Relaxed crystal structures

Li2B2O3F2 (I-4), relaxed in r2SCAN:
{"group": "I-4", "cell": {"a": 9.654, "c": 6.299}, "sites": [["Li", "8g", 0.413, 0.8441, 0.4573], ["Li", "8g", 0.1008, 0.1656, 0.8332], ["B", "8g", 0.3846, 0.7792, -0.0148], ["B", "8g", 0.095, 0.2167, 0.2558], ["F", "8g", 0.1266, 0.0892, 0.1219], ["F", "8g", 0.4884, 0.8292, 0.1513], ["O", "8g", 0.9073, 0.6701, 0.1034], ["O", "8g", 0.3083, 0.461, 0.1547], ["O", "8g", 0.7281, 0.2899, 0.0977]]}

Li5B3O4F6 (P1), relaxed in r2SCAN:
{"group": "P1", "cell": {"a": 4.095, "b": 4.095, "c": 9.23, "alpha": 90.27, "beta": 98.39, "gamma": 90}, "sites": [["B", "1a", 0, 0, 0], ["B", "1a", 0.058, 0.5041, 0.1715], ["B", "1a", 0.4483, -0.0008, 0.8284], ["Li", "1a", 0.506, 0.5023, -0.0003], ["Li", "1a", 0.5061, 0.0717, 0.2576], ["Li", "1a", 0.9875, 0.5806, 0.7418], ["Li", "1a", 0.4792, 0.6611, 0.5002], ["Li", "1a", 0.0151, 0.1653, 0.4997], ["O", "1a", 0.1994, 0.2518, 0.0908], ["O", "1a", 0.8676, 0.7513, 0.092], ["O", "1a", 0.2217, 0.8328, 0.9083], ["O", "1a", 0.7216, 0.1642, 0.9087], ["F", "1a", 0.3283, 0.6551, 0.2693], ["F", "1a", 0.8714, 0.3422, 0.2714], ["F", "1a", 0.5669, 0.7581, 0.7318], ["F", "1a", 0.2545, 0.2178, 0.7273], ["F", "1a", 0.4877, 0.1415, 0.4622], ["F", "1a", -0.0129, 0.6583, 0.537]]}

Li2B2O3F2 (P21), relaxed in r2SCAN:
{"group": "P2_1", "cell": {"a": 4.456, "b": 4.218, "c": 8.528, "beta": 107.5}, "sites": [["Li", "2a", 0.3581, 0.4656, 0.3605], ["Li", "2a", 0.9056, 0.9, 0.3688], ["B", "2a", 0.2472, 1.0049, 0.1504], ["B", "2a", 0.6709, 0.9748, 0.998], ["O", "2a", 0.9375, 0.9223, 0.1385], ["O", "2a", 0.3192, 0.3287, 0.1497], ["O", "2a", 0.6075, 0.3291, 0.9584], ["F", "2a", 0.4326, 0.9074, 0.3349], ["F", "2a", 0.9844, 0.445, 0.404]]}

Be2B2O5 (Ima2), relaxed in r2SCAN:
{"group": "Ima2", "cell": {"a": 5.592, "b": 11.153, "c": 4.794}, "sites": [["Be", "8c", -0.0053, 0.1828, 0.073], ["B", "4b", 0.25, -0.0022, 0.8541], ["B", "4b", 0.25, 0.1316, 0.4457], ["O", "4b", 0.25, 0.0957, 0.0321], ["O", "4b", 0.25, 0.8833, 0.9637], ["O", "4b", 0.25, 0.0208, 0.5778], ["O", "8c", 0.0358, 0.1947, 0.4082]]}
